Relaxed point defects in SrMg3SnN4 (Cm)

Each is one defect in a periodic cell, named by the atoms that it adds and removes. Nearby atoms may have rearranged, and its site needn't be the most stable one. Unless it was free, the lattice is the bulk crystal's, which may come from another functional.

Mg in place of one N atom (Mg25N31Sn8Sr8, charge +1), loosely relaxed in r2SCAN:
72
Lattice="-5.9782 -6.9054 6.0836 5.9782 -6.9054 -6.0836 6.1037 -6.9054 6.105" pbc="T T T"
Sr 5.895 -6.905 -5.861
N 6.825 -8.503 -3.661
Sn 4.612 -8.727 -3.136
Mg 7.022 -10.351 -2.66
N 4.828 -10.556 -2.071
Mg 9.111 -12.073 -0.971
Mg 3.05 -10.373 -1.005
Mg 3.047 -6.906 -1.029
N 1.893 -8.632 -0.877
N 1.894 -5.178 -0.877
N 1.852 -12.066 -0.817
N 7.914 -10.388 -0.831
Sr 6.036 -12.099 -0.101
Sr 5.985 -8.801 0.236
N 3.791 -6.904 1.024
Mg 8.663 -13.811 1.117
N 9.854 -12.037 1.09
Mg 2.499 -11.942 1.106
N 3.775 -10.324 1.079
Mg 2.549 -8.62 1.097
Mg 2.548 -5.19 1.097
Mg 8.597 -10.368 1.151
N 3.526 -13.811 1.331
N 6.924 -13.811 2.22
N 0.812 -8.63 2.194
N 0.811 -5.181 2.195
N 6.846 -10.349 2.256
N 0.848 -12.212 2.422
Sn -1.214 -8.552 2.744
Sn -1.215 -5.258 2.744
Sn 4.968 -13.811 2.785
Sn 4.821 -10.39 2.814
Sn 4.819 -6.907 2.795
Mg 2.186 -13.81 2.906
Sn -1.364 -11.988 2.948
Mg 1.169 -6.906 3.348
Mg 7.216 -15.564 3.379
Mg 7.217 -12.057 3.379
Mg 1.046 -10.365 3.423
Mg 7.112 -8.615 3.454
Mg 0.228 -13.812 3.917
N 4.848 -15.514 4.025
N 4.848 -12.107 4.023
N -1.15 -10.16 4.012
N 4.869 -8.645 3.992
N -1.187 -6.905 4.055
Mg 3.065 -15.571 5.135
N 1.893 -13.81 5.092
Mg 3.066 -12.05 5.135
Mg -2.927 -10.343 5.079
Mg 3.132 -8.643 5.113
Mg -2.996 -6.905 5.157
N 2.001 -6.905 5.203
N 1.936 -10.329 5.253
N -4.126 -8.65 5.267
Sr 0.058 -8.617 5.982
Sr 5.991 -17.243 6.1
Sr 6.081 -13.81 6.068
Sr 5.991 -10.378 6.102
Sr 0.007 -11.914 6.319
N 3.751 -15.51 7.169
Mg 2.551 -13.811 7.191
N 3.751 -12.111 7.168
N -2.204 -10.392 7.164
Mg 2.618 -10.348 7.234
Mg -3.479 -8.774 7.19
N 3.876 -8.679 7.173
N 0.856 -13.811 8.331
N 0.867 -10.368 8.339
Sn -1.156 -10.325 8.898
Mg 1.134 -12.101 9.537
N -1.11 -12.073 10.073

Mg in place of one N atom (Mg25N31Sn8Sr8, charge +3), loosely relaxed in r2SCAN:
72
Lattice="-5.9782 -6.9054 6.0836 5.9782 -6.9054 -6.0836 6.1037 -6.9054 6.105" pbc="T T T"
N 6.786 -8.476 -3.604
Sn 4.687 -8.738 -3.286
Mg 7.044 -10.358 -2.641
N 4.817 -10.438 -2.087
Mg 9.088 -12.081 -1.008
Mg 3.055 -10.375 -0.992
Mg 3.019 -6.905 -0.958
N 1.942 -8.632 -0.906
N 1.941 -5.178 -0.906
N 1.848 -12.067 -0.814
N 7.922 -10.388 -0.824
Sr 6.045 -12.107 -0.054
Sr 11.989 -13.81 0.078
Sr 6 -8.81 0.279
N 3.777 -6.906 1.039
Mg 8.615 -13.81 1.092
N 9.803 -12.071 1.083
Mg 2.487 -11.958 1.108
N 3.756 -10.341 1.099
Mg 2.552 -8.632 1.115
Mg 2.552 -5.178 1.114
Mg 8.581 -10.367 1.152
N 3.502 -13.81 1.365
N 6.897 -13.811 2.194
N 0.797 -8.649 2.194
N 0.797 -5.162 2.193
N 6.835 -10.353 2.251
N 0.809 -12.24 2.479
Sn 4.958 -13.811 2.809
Sn -1.291 -11.979 2.798
Sn 4.815 -10.396 2.827
Sn -1.218 -8.578 2.754
Sn 4.821 -6.904 2.797
Sn -1.217 -5.232 2.753
Mg 2.199 -13.81 2.935
Mg 1.148 -6.905 3.346
Mg 7.214 -15.554 3.362
Mg 7.215 -12.068 3.362
Mg 1.067 -10.359 3.443
Mg 7.128 -8.621 3.44
Mg 0.275 -13.812 3.983
N -1.161 -10.278 3.996
N 4.877 -8.64 4.003
N 4.877 -15.515 4.054
N 4.877 -12.106 4.053
N -1.19 -6.904 4.051
N 1.936 -13.81 5.104
Mg -2.923 -10.341 5.092
Mg 3.111 -8.635 5.076
Mg 3.084 -15.577 5.155
Mg 3.085 -12.044 5.155
Mg -2.994 -6.906 5.153
N 1.982 -6.906 5.193
N 1.943 -10.328 5.261
N -4.131 -8.65 5.272
Sr 6.007 -17.201 6.016
Sr 6.006 -10.422 6.016
Sr 0.066 -8.608 6.029
Sr 6.046 -13.811 6.084
Sr 0.02 -11.906 6.363
N 3.75 -15.526 7.189
Mg 2.561 -13.811 7.207
N 3.749 -12.095 7.189
N -2.223 -10.374 7.183
Mg 2.603 -10.348 7.236
Mg -3.49 -8.757 7.193
N 3.825 -8.644 7.166
N 0.856 -13.811 8.329
N 0.857 -10.362 8.334
Sn -1.163 -10.32 8.911
Mg 1.149 -12.095 9.523
N -1.101 -12.075 10.088

Mg in place of one N atom (Mg25N31Sn8Sr8, charge +5), loosely relaxed in r2SCAN:
72
Lattice="-5.9782 -6.9054 6.0836 5.9782 -6.9054 -6.0836 6.1037 -6.9054 6.105" pbc="T T T"
N 6.672 -8.728 -4.071
Sn 4.736 -8.638 -3.359
Mg 7.065 -10.357 -2.784
N 4.874 -10.378 -2.144
N 5.032 -6.908 -2.111
Mg 3.086 -10.402 -1.105
Mg 3.132 -6.907 -1.1
N 2.04 -12.205 -1.022
Mg 9.155 -12.087 -1.02
N 1.992 -8.639 -1.003
N 1.991 -5.175 -1.003
N 7.951 -10.324 -0.944
Sr 6.199 -12.03 -0.073
Sr 5.735 -8.779 -0.06
N 3.731 -10.347 0.996
Mg 2.565 -8.619 1.022
N 3.824 -6.909 1.037
Mg 2.567 -5.196 1.02
Mg 8.56 -13.813 1.06
N 9.658 -12.07 1.104
Mg 2.441 -11.924 1.08
Mg 8.542 -10.335 1.126
N 3.182 -13.812 1.617
N 6.737 -13.812 2.041
N 0.692 -11.99 2.015
N 6.767 -10.417 2.091
N 0.817 -8.61 2.125
N 0.82 -5.205 2.123
Sn -1.246 -12.084 2.724
Sn 4.787 -10.415 2.717
Sn -1.16 -8.626 2.726
Sn -1.157 -5.183 2.725
Mg 1.224 -13.812 2.77
Sn 4.82 -13.813 2.789
Sn 4.891 -6.909 2.759
Mg 1.299 -6.907 3.228
Mg 7.187 -15.515 3.27
Mg 7.189 -12.109 3.27
Mg 1.088 -10.363 3.302
Mg 6.996 -8.862 3.366
Mg -3.607 -6.907 3.773
N -1.104 -10.341 3.936
N -1.462 -6.905 3.926
N 4.965 -15.532 3.996
N 4.965 -12.092 3.995
N 4.928 -8.67 3.953
Mg -2.894 -10.317 4.976
Mg 3.362 -15.83 5.127
Mg 3.364 -11.795 5.128
N 1.972 -10.397 5.143
Mg 3.172 -8.631 5.067
N -3.941 -8.514 5.057
N 2.009 -6.905 5.111
Mg -2.582 -6.906 5.709
Sr 6.165 -13.812 6.004
Sr -0.246 -11.94 6.024
Sr 0.22 -8.689 6.012
Sr 6.044 -6.907 5.992
Sr 6.091 -17.211 6.094
Sr 6.089 -10.413 6.096
N 3.788 -15.522 7.114
N 3.789 -12.103 7.115
N -2.248 -10.371 7.077
Mg 2.565 -10.386 7.212
Mg -3.537 -8.793 7.159
N 3.68 -8.649 7.19
Mg 2.708 -13.811 7.271
N 0.79 -10.305 8.177
N 1.035 -13.815 8.417
Sn -1.193 -10.3 8.797
Mg 1.026 -11.862 9.45
N -1.045 -12.048 10.031

Mg in place of one N atom (Mg25N31Sn8Sr8, charge -1), loosely relaxed in r2SCAN:
72
Lattice="-5.9782 -6.9054 6.0836 5.9782 -6.9054 -6.0836 6.1037 -6.9054 6.105" pbc="T T T"
N 6.8 -8.693 -3.923
Sn 4.783 -8.66 -3.184
Mg 7.07 -10.398 -2.708
N 4.879 -10.541 -2.094
Mg 5.658 -6.907 -1.3
Mg 2.941 -6.905 -1.207
Mg 3.077 -10.346 -1.072
N 1.957 -12.058 -0.877
Mg 9.168 -12.087 -0.927
N 1.866 -8.631 -0.911
N 1.866 -5.179 -0.91
N 7.95 -10.401 -0.848
Sr 6.088 -12.142 -0.113
Sr 11.99 -13.81 0.054
Sr -0.027 -10.377 0.062
Sr -0.029 -3.433 0.063
Sr 6.011 -8.969 0.346
N 4.306 -6.906 0.335
Mg 2.657 -8.543 1.018
Mg 2.656 -5.267 1.019
N 9.827 -12.061 1.138
Mg 2.548 -11.948 1.076
N 3.796 -10.302 1.127
Mg 8.641 -13.811 1.172
Mg 8.629 -10.385 1.186
N 3.396 -13.811 1.388
N 0.849 -8.584 2.146
N 0.848 -5.227 2.146
N 6.823 -13.811 2.211
N 0.822 -12.022 2.16
N 6.841 -10.374 2.271
Sn -1.181 -8.541 2.746
Sn 4.583 -6.905 2.733
Sn -1.182 -5.268 2.746
Sn 4.831 -13.811 2.804
Mg 1.659 -13.81 2.913
Sn -1.195 -12.056 2.9
Sn 4.806 -10.387 2.91
Mg 1.363 -6.905 3.309
Mg 7.123 -15.548 3.378
Mg 7.123 -12.074 3.379
Mg 1.093 -10.318 3.376
Mg 7.065 -8.609 3.474
N -1.099 -10.174 3.989
N 4.829 -15.485 4.062
N 4.829 -12.137 4.063
N 4.989 -8.724 4.135
N -1.146 -6.904 4.075
Mg -2.901 -10.37 5.011
Mg 3.032 -15.537 5.142
N 1.752 -13.81 5.086
Mg 3.033 -12.084 5.142
Mg -2.965 -6.905 5.12
N 1.972 -10.315 5.236
N -4.022 -8.658 5.207
Mg 3.19 -8.629 5.157
N 1.987 -6.906 5.269
Sr 0.109 -8.574 5.971
Sr 6.038 -13.811 6.079
Sr 0.032 -11.746 6.431
N 3.706 -15.48 7.204
N 3.706 -12.142 7.203
N -2.183 -10.414 7.211
Mg -3.431 -8.767 7.16
N 3.849 -8.655 7.221
Mg 2.449 -13.811 7.257
Mg 2.651 -10.331 7.269
N 0.749 -13.811 8.405
N 0.864 -10.342 8.354
Sn -1.171 -10.33 8.993
Mg 1.087 -12.106 9.558
N -0.989 -11.992 10.219

Mg in place of one N atom (Mg25N31Sn8Sr8, charge -3), loosely relaxed in r2SCAN:
72
Lattice="-5.9782 -6.9054 6.0836 5.9782 -6.9054 -6.0836 6.1037 -6.9054 6.105" pbc="T T T"
N 6.912 -8.608 -3.975
Sn 4.904 -8.599 -3.356
Mg 7.202 -10.324 -2.686
N 4.963 -10.357 -2.213
N 5.105 -6.904 -2.075
Mg 3.136 -10.357 -1.208
N 1.92 -12.083 -1.093
N 2.157 -8.601 -1.058
Mg 3.262 -6.901 -1.092
N 2.145 -5.208 -1.049
Mg 9.073 -12.136 -0.916
N 7.806 -10.49 -0.698
Sr 5.861 -12.112 -0.109
Sr 0.153 -10.503 -0.098
Sr 0.178 -3.338 -0.078
Sr 5.859 -8.804 0.125
Sr 0.54 -6.918 0.154
N 3.855 -13.81 0.511
N 3.877 -10.352 0.782
Mg 2.653 -12.085 0.883
Mg 2.657 -8.736 0.978
Mg 2.658 -5.081 0.984
N 3.604 -6.908 1.089
Mg 8.467 -13.807 1.195
N 9.75 -12.138 1.158
Mg 8.317 -10.647 1.394
N 0.938 -12.107 2.111
N 0.906 -5.127 2.148
N 6.671 -13.81 2.232
N 0.912 -8.686 2.151
Sn 4.562 -13.813 2.381
N 6.566 -10.519 2.353
Sn -1.15 -8.692 2.595
Sn -1.16 -5.125 2.586
Sn -1.071 -12.116 2.726
Sn 4.509 -10.533 2.843
Sn 4.709 -6.888 2.797
Mg 7.072 -8.703 3.217
Mg 1.327 -13.812 3.288
Mg 1.127 -6.904 3.338
Mg 1.236 -10.394 3.398
Mg 6.846 -15.436 3.594
Mg 6.834 -12.191 3.602
N -1.091 -6.906 3.714
N -1.015 -10.364 3.878
N 4.825 -8.586 4.001
Mg 4.119 -13.819 4.841
Mg -2.932 -6.908 4.752
Mg -2.845 -10.36 4.877
N 5.156 -15.515 5.027
N -4.06 -8.634 4.995
N 5.153 -12.14 5.097
Mg 3.108 -8.577 5.164
N 1.907 -6.906 5.224
N 1.838 -10.222 5.384
Mg 3.305 -16.077 5.569
Mg 3.301 -11.557 5.586
Sr -0.11 -8.6 5.981
Sr -0.112 -11.896 6.21
N -2.107 -10.369 6.868
Mg -3.321 -8.633 6.973
N 3.773 -8.568 7.241
Mg 2.485 -13.819 7.376
Mg 2.341 -10.052 7.468
N 3.212 -15.689 7.664
N 3.166 -11.932 7.704
N 0.662 -13.811 8.133
N 0.591 -10.194 8.419
Sn -1.457 -10.167 8.93
Mg 1.164 -12.007 9.261
N -1.179 -12.094 10.081
Sr 0.168 -13.821 12.014

Mg in place of one N atom (Mg25N31Sn8Sr8, charge +2, atomic moments summing to 0.7 μB), loosely relaxed in r2SCAN:
72
Lattice="-5.9782 -6.9054 6.0836 5.9782 -6.9054 -6.0836 6.1037 -6.9054 6.105" pbc="T T T"
Sr 5.893 -6.905 -5.943
N 6.801 -8.491 -3.635
Sn 4.651 -8.726 -3.209
Mg 7.032 -10.355 -2.65
N 4.82 -10.496 -2.078
Mg 9.1 -12.077 -0.987
Mg 3.051 -10.375 -0.995
Mg 3.038 -6.905 -0.993
N 1.921 -8.63 -0.896
N 1.922 -5.18 -0.896
N 1.849 -12.067 -0.814
N 7.919 -10.387 -0.828
Sr 6.042 -12.105 -0.078
Sr 5.992 -8.804 0.254
N 3.786 -6.905 1.033
Mg 8.644 -13.811 1.105
N 9.833 -12.053 1.087
Mg 2.489 -11.949 1.109
N 3.763 -10.332 1.093
Mg 2.549 -8.625 1.103
Mg 2.549 -5.185 1.103
Mg 8.591 -10.369 1.151
N 3.51 -13.811 1.349
N 6.911 -13.811 2.204
N 6.839 -10.349 2.25
N 0.805 -8.638 2.194
N 0.805 -5.172 2.194
N 0.823 -12.224 2.449
Sn -1.216 -8.571 2.748
Sn -1.216 -5.239 2.747
Sn 4.962 -13.811 2.793
Sn 4.818 -10.398 2.823
Sn 4.818 -6.905 2.8
Mg 2.188 -13.81 2.919
Sn -1.327 -11.99 2.875
Mg 1.16 -6.905 3.348
Mg 7.216 -15.561 3.367
Mg 7.216 -12.061 3.367
Mg 1.054 -10.361 3.433
Mg 7.119 -8.617 3.448
N 4.866 -15.511 4.042
Mg 0.25 -13.811 3.95
N 4.865 -12.11 4.042
N -1.158 -10.219 4.006
N 4.872 -8.645 3.998
N -1.19 -6.905 4.045
Mg 3.075 -15.574 5.144
N 1.915 -13.811 5.095
Mg 3.075 -12.047 5.144
Mg -2.927 -10.341 5.089
Mg 3.122 -8.639 5.096
Mg -2.994 -6.905 5.156
N 1.993 -6.905 5.2
N 1.94 -10.329 5.256
N -4.13 -8.649 5.27
Sr 0.063 -8.61 6.006
Sr 5.999 -17.219 6.06
Sr 6.068 -13.811 6.081
Sr 5.999 -10.403 6.06
Sr 0.014 -11.912 6.338
N 3.75 -15.517 7.178
Mg 2.554 -13.811 7.198
N 3.749 -12.104 7.178
N -2.215 -10.384 7.177
Mg 2.613 -10.347 7.235
Mg -3.489 -8.767 7.193
N 3.855 -8.663 7.17
N 0.854 -13.811 8.33
N 0.861 -10.368 8.333
Sn -1.16 -10.319 8.906
Mg 1.141 -12.099 9.531
N -1.106 -12.071 10.082

Mg in place of one N atom (Mg25N31Sn8Sr8, charge +4, atomic moments summing to 0.3 μB), loosely relaxed in r2SCAN:
72
Lattice="-5.9782 -6.9054 6.0836 5.9782 -6.9054 -6.0836 6.1037 -6.9054 6.105" pbc="T T T"
N 6.688 -8.706 -4.051
Sn 4.743 -8.622 -3.362
Mg 7.072 -10.355 -2.782
N 4.877 -10.363 -2.14
N 4.97 -6.907 -2.109
Mg 3.085 -10.392 -1.098
Mg 3.106 -6.907 -1.093
N 2.058 -12.21 -1.038
Mg 9.155 -12.081 -1.022
N 7.966 -10.334 -0.951
N 1.97 -8.642 -0.989
N 1.969 -5.172 -0.989
Sr 6.207 -12.022 -0.069
Sr 5.773 -8.754 -0.078
N 3.73 -10.346 0.999
Mg 2.561 -8.621 1.027
N 3.817 -6.907 1.046
Mg 2.561 -5.193 1.027
Mg 8.572 -13.812 1.062
N 9.672 -12.068 1.098
Mg 2.445 -11.932 1.076
Mg 8.554 -10.328 1.104
N 3.216 -13.812 1.587
N 0.709 -12.013 2.033
N 6.747 -13.812 2.054
N 6.774 -10.413 2.09
N 0.816 -8.61 2.132
N 0.815 -5.204 2.132
Sn -1.236 -12.097 2.722
Sn 4.786 -10.418 2.719
Sn -1.166 -8.637 2.73
Sn -1.166 -5.177 2.731
Sn 4.822 -13.813 2.802
Sn 4.9 -6.907 2.762
Mg 1.286 -13.812 2.877
Mg 1.283 -6.907 3.24
Mg 7.175 -15.519 3.281
Mg 7.175 -12.105 3.281
Mg 1.094 -10.364 3.302
Mg 7.007 -8.854 3.364
Mg -3.572 -6.907 3.727
N -1.101 -10.356 3.943
N 4.937 -8.672 3.949
N -1.424 -6.907 3.938
N 4.956 -15.54 4.003
N 4.956 -12.085 4.003
Mg -2.893 -10.327 4.985
N -3.92 -8.51 5.046
Mg 3.273 -15.712 5.095
Mg 3.272 -11.913 5.095
N 1.987 -10.386 5.134
Mg 3.177 -8.638 5.062
N 2.016 -6.907 5.115
Mg -2.573 -6.907 5.686
Sr 6.138 -13.812 6.027
Sr -0.206 -11.965 6.005
Sr 0.228 -8.698 6.015
Sr 6.08 -6.907 6.011
Sr 6.041 -17.197 6.09
Sr 6.04 -10.426 6.089
N 3.79 -15.519 7.128
N 3.79 -12.106 7.128
N -2.249 -10.373 7.082
Mg 2.656 -13.813 7.17
Mg 2.577 -10.391 7.188
Mg -3.533 -8.787 7.159
N 3.694 -8.651 7.182
N 0.797 -10.306 8.174
N 1.033 -13.813 8.419
Sn -1.192 -10.301 8.802
Mg 1.03 -11.866 9.448
N -1.041 -12.047 10.033

Mg in place of one N atom (Mg25N31Sn8Sr8, charge -2, atomic moments summing to 0.6 μB), loosely relaxed in r2SCAN:
72
Lattice="-5.9782 -6.9054 6.0836 5.9782 -6.9054 -6.0836 6.1037 -6.9054 6.105" pbc="T T T"
N 6.905 -8.61 -3.946
Sn 4.896 -8.584 -3.355
Mg 7.136 -10.34 -2.691
N 4.928 -10.351 -2.223
N 5.082 -6.898 -2.058
Mg 3.119 -10.327 -1.2
N 1.903 -12.058 -1.09
Mg 3.246 -6.884 -1.058
N 2.089 -8.58 -1.023
N 2.14 -5.177 -0.981
Mg 9.052 -12.15 -0.916
N 7.776 -10.517 -0.723
Sr 5.852 -12.113 -0.148
Sr 0.179 -10.469 -0.066
Sr 0.14 -3.358 -0.073
Sr 5.853 -8.795 0.126
Sr 0.527 -6.905 0.177
N 3.852 -13.786 0.505
N 3.871 -10.323 0.776
Mg 2.641 -12.068 0.878
Mg 2.652 -8.715 1.005
N 3.604 -6.891 1.102
Mg 2.648 -5.066 1.05
Mg 8.481 -13.801 1.185
N 9.758 -12.132 1.16
Mg 8.335 -10.628 1.4
N 0.931 -12.098 2.124
N 0.889 -8.694 2.146
N 6.691 -13.79 2.221
N 0.876 -5.143 2.158
Sn 4.579 -13.688 2.357
N 6.597 -10.491 2.38
Sn -1.185 -5.137 2.594
Sn -1.079 -12.109 2.743
Sn -1.146 -8.698 2.667
Sn 4.522 -10.507 2.816
Sn 4.726 -6.864 2.794
Sn 4.659 -17.087 2.916
Mg 1.319 -13.808 3.298
Mg 6.998 -8.683 3.284
Mg 1.119 -6.913 3.348
Mg 1.245 -10.395 3.399
Mg 6.919 -15.43 3.512
Mg 6.86 -12.184 3.618
N -1.103 -6.902 3.742
N -1.034 -10.374 3.944
N 4.852 -8.547 4.015
N 5.036 -15.752 4.658
Mg 4.117 -13.928 4.79
Mg -2.948 -6.898 4.767
Mg -2.866 -10.331 4.929
N -4.068 -8.627 5.023
N 5.162 -12.26 5.114
Mg 3.12 -8.585 5.147
N 1.907 -6.924 5.224
N 1.869 -10.249 5.361
Mg 3.253 -16.128 5.518
Mg 3.302 -11.633 5.528
Sr -0.076 -8.587 6.043
Sr -0.095 -11.887 6.205
N -2.152 -10.31 7.036
Mg -3.347 -8.578 7.01
N 3.788 -8.562 7.228
Mg 2.509 -13.859 7.354
Mg 2.402 -10.083 7.412
N 3.366 -15.69 7.53
N 3.169 -11.966 7.681
N 0.689 -13.816 8.14
N 0.66 -10.204 8.362
Mg 1.264 -12.01 9.216
N -1.216 -12.06 10.069
Sr 0.123 -13.795 12.025

Mg in place of one Sn atom (Mg25N32Sn7Sr8, charge -1, atomic moments summing to 0.7 μB), loosely relaxed in r2SCAN:
72
Lattice="-5.9782 -6.9054 6.0836 5.9782 -6.9054 -6.0836 6.1037 -6.9054 6.105" pbc="T T T"
N 6.823 -8.626 -3.863
Sn 4.81 -8.631 -3.31
Mg 7.112 -10.363 -2.7
N 4.843 -10.35 -2.083
N 4.842 -6.908 -2.084
Mg 9.106 -12.088 -0.96
Mg 3.073 -10.352 -0.978
Mg 3.072 -6.908 -0.989
N 1.932 -12.089 -0.879
N 7.97 -10.359 -0.869
N 1.92 -8.627 -0.898
N 1.92 -5.189 -0.898
Sr 6.047 -8.655 0.013
Sr 5.973 -12.095 0.081
N 3.841 -13.814 1.04
Mg 2.61 -12.108 1.144
N 9.798 -12.083 1.105
Mg 8.584 -10.368 1.134
N 3.737 -10.343 1.112
Mg 2.546 -8.625 1.115
N 3.73 -6.909 1.101
Mg 2.546 -5.192 1.115
Mg 8.606 -13.813 1.154
N 6.843 -13.813 2.209
N 0.845 -12.096 2.22
N 6.836 -10.349 2.206
N 0.821 -8.64 2.213
N 0.821 -5.176 2.213
Sn -1.168 -12.091 2.773
Sn 4.825 -10.381 2.838
Sn -1.183 -8.638 2.78
Sn 4.847 -6.908 2.788
Sn -1.183 -5.178 2.78
Mg 4.815 -13.814 2.864
Mg 7.065 -15.527 3.39
Mg 1.146 -13.813 3.392
Mg 7.065 -12.1 3.39
Mg 1.134 -10.359 3.384
Mg 7.165 -8.636 3.379
Mg 1.106 -6.908 3.389
N -1.135 -10.372 4.001
N 4.904 -8.612 4.026
N -1.115 -6.908 3.988
N 4.941 -15.579 4.071
N 4.941 -12.048 4.071
Mg 3.16 -15.545 5.109
Mg 3.16 -12.083 5.109
Mg -2.905 -10.37 5.106
Mg 3.128 -8.633 5.124
Mg -2.87 -6.907 5.101
N 1.998 -13.815 5.223
N 1.993 -10.363 5.214
N -4.046 -8.632 5.205
N 1.976 -6.908 5.23
Sr 6.02 -13.812 6.009
Sr 6.075 -17.257 6.084
Sr 0.07 -12.064 6.096
Sr 6.075 -10.369 6.084
Sr 6.095 -6.907 6.088
Sr -0.005 -8.623 6.166
N 3.769 -15.542 7.228
Mg 2.608 -13.814 7.216
N 3.769 -12.085 7.228
N -2.241 -10.38 7.196
Mg 2.606 -10.353 7.218
Mg -3.368 -8.615 7.228
N 3.82 -8.638 7.189
N 0.876 -13.813 8.306
N 0.858 -10.372 8.29
Sn -1.153 -10.341 8.922
Mg 1.187 -12.085 9.462
N -1.074 -12.11 10.109

Sn in place of one N atom (Mg24N31Sn9Sr8, charge +1), loosely relaxed in r2SCAN:
72
Lattice="-5.9782 -6.9054 6.0836 5.9782 -6.9054 -6.0836 6.1037 -6.9054 6.105" pbc="T T T"
N 6.846 -8.725 -4.006
Sn 4.862 -8.708 -3.332
Mg 7.038 -10.395 -2.717
N 4.846 -10.465 -2.131
Sn 5.545 -6.91 -1.435
Mg 3.089 -10.326 -1.082
Mg 9.155 -12.084 -0.973
N 1.968 -12.057 -0.922
N 7.933 -10.417 -0.864
N 1.925 -8.637 -0.85
N 1.926 -5.174 -0.851
Mg 2.94 -6.906 -0.644
Sr 6.08 -12.206 -0.194
Sr 6.059 -9.092 0.322
Mg 2.589 -11.954 1.028
Mg 8.64 -13.811 1.112
N 9.827 -12.08 1.084
N 3.843 -10.33 1.106
Mg 8.627 -10.412 1.172
Mg 2.478 -8.763 1.171
Mg 2.477 -5.047 1.17
N 3.421 -13.811 1.373
N 3.194 -6.905 1.6
N 0.868 -11.99 2.078
N 0.703 -8.643 2.137
N 0.702 -5.167 2.137
N 6.837 -13.81 2.16
N 6.889 -10.407 2.314
Sn -1.117 -12.007 2.75
Mg 1.705 -13.81 2.811
Sn 4.86 -13.81 2.793
Sn -1.266 -8.561 2.75
Sn 4.777 -6.905 2.822
Sn -1.266 -5.249 2.751
Sn 4.855 -10.416 2.88
Mg 1.456 -6.905 3.099
Mg 7.215 -15.49 3.404
Mg 7.215 -12.131 3.403
Mg 1.06 -10.32 3.367
Mg 7.151 -8.627 3.402
N -1.132 -10.25 3.952
N 4.951 -8.653 4.042
N 4.86 -15.488 4.074
N 4.86 -12.132 4.074
N -1.201 -6.905 4.055
N 1.793 -13.81 4.95
Mg -2.888 -10.389 5.001
Mg 3.045 -15.578 5.102
Mg 3.045 -12.042 5.102
Mg 3.178 -8.63 5.111
Mg -2.969 -6.905 5.102
N 2.023 -6.905 5.143
N 1.957 -10.298 5.219
N -4.01 -8.659 5.16
Sr 0.103 -8.509 5.891
Sr 6.081 -17.277 6.087
Sr 6.009 -13.811 6.138
Sr 6.083 -10.345 6.087
Sr 6.066 -6.906 6.101
Sr 0.083 -11.619 6.407
Mg -3.389 -8.762 7.11
N 3.643 -15.491 7.187
Mg 2.456 -13.809 7.173
N 3.644 -12.128 7.187
N -2.136 -10.386 7.191
N 3.851 -8.635 7.168
Mg 2.649 -10.303 7.256
N 0.774 -13.81 8.279
N 0.912 -10.308 8.4
Sn -1.122 -10.299 8.963
Mg 1.173 -12.089 9.487
N -1.027 -12.063 10.126

Sn in place of one N atom (Mg24N31Sn9Sr8, charge +3, atomic moments summing to 1.3 μB), loosely relaxed in r2SCAN:
72
Lattice="-5.9782 -6.9054 6.0836 5.9782 -6.9054 -6.0836 6.1037 -6.9054 6.105" pbc="T T T"
N 6.816 -8.72 -4.069
Sn 4.898 -8.613 -3.296
Mg 7.138 -10.361 -2.69
N 4.919 -10.333 -2.069
N 5.103 -6.907 -1.94
Mg 3.074 -10.305 -1.133
N 1.996 -12.047 -0.966
Mg 9.14 -12.119 -0.904
N 1.978 -8.6 -0.904
Mg 3.163 -6.907 -0.938
N 1.979 -5.215 -0.904
N 7.962 -10.434 -0.811
Sr 6.077 -12.149 -0.018
Sr 0.062 -10.36 0.005
Sr 0.049 -6.907 0.01
Sr 0.062 -3.453 0.005
Sr 5.735 -8.963 0.266
Mg 2.621 -11.908 0.964
Mg 2.537 -8.622 1.126
Mg 2.537 -5.192 1.126
Mg 8.575 -13.812 1.19
N 9.746 -12.115 1.227
Mg 8.554 -10.415 1.245
N 3.764 -10.294 1.158
N 3.71 -6.907 1.151
N 3.464 -13.812 1.273
N 0.838 -11.999 2.014
N 6.752 -13.813 2.167
N 0.81 -8.635 2.199
N 0.81 -5.179 2.199
Mg 1.658 -13.812 2.278
N 6.798 -10.403 2.268
Sn 4.794 -13.812 2.832
Sn -1.081 -12.107 2.788
Sn -1.166 -8.642 2.806
Sn 4.811 -6.907 2.831
Sn -1.166 -5.172 2.806
Sn 4.813 -10.395 2.897
Mg 7.16 -15.493 3.389
Mg 7.161 -12.132 3.389
Mg 1.16 -10.359 3.393
Mg 7.144 -8.67 3.377
Mg 1.167 -6.907 3.362
N -1.059 -10.387 4.014
N -1.117 -6.907 4.035
N 4.906 -15.505 4.104
N 4.906 -12.119 4.104
N 4.925 -8.633 4.079
Sn 1.3 -13.81 4.777
Mg -2.904 -10.414 4.951
N -3.982 -8.673 5.118
Mg -2.927 -6.907 5.061
Mg 3.162 -8.601 5.179
N 1.999 -6.907 5.236
Mg 3.272 -15.802 5.269
Mg 3.272 -11.823 5.269
N 1.984 -10.285 5.272
Sr 5.993 -6.907 5.91
Sr 0.099 -8.57 6.065
Sr -0.241 -11.759 6.348
Mg -3.357 -8.812 7.048
N -2.213 -10.426 7.242
N 3.704 -15.542 7.281
N 3.704 -12.083 7.281
Mg 2.576 -10.304 7.329
N 3.768 -8.604 7.311
Mg 2.641 -13.812 7.527
N 0.837 -13.813 8.359
N 0.819 -10.317 8.351
Sn -1.165 -10.324 8.981
Mg 1.165 -12.05 9.46
N -1.053 -12.086 10.162
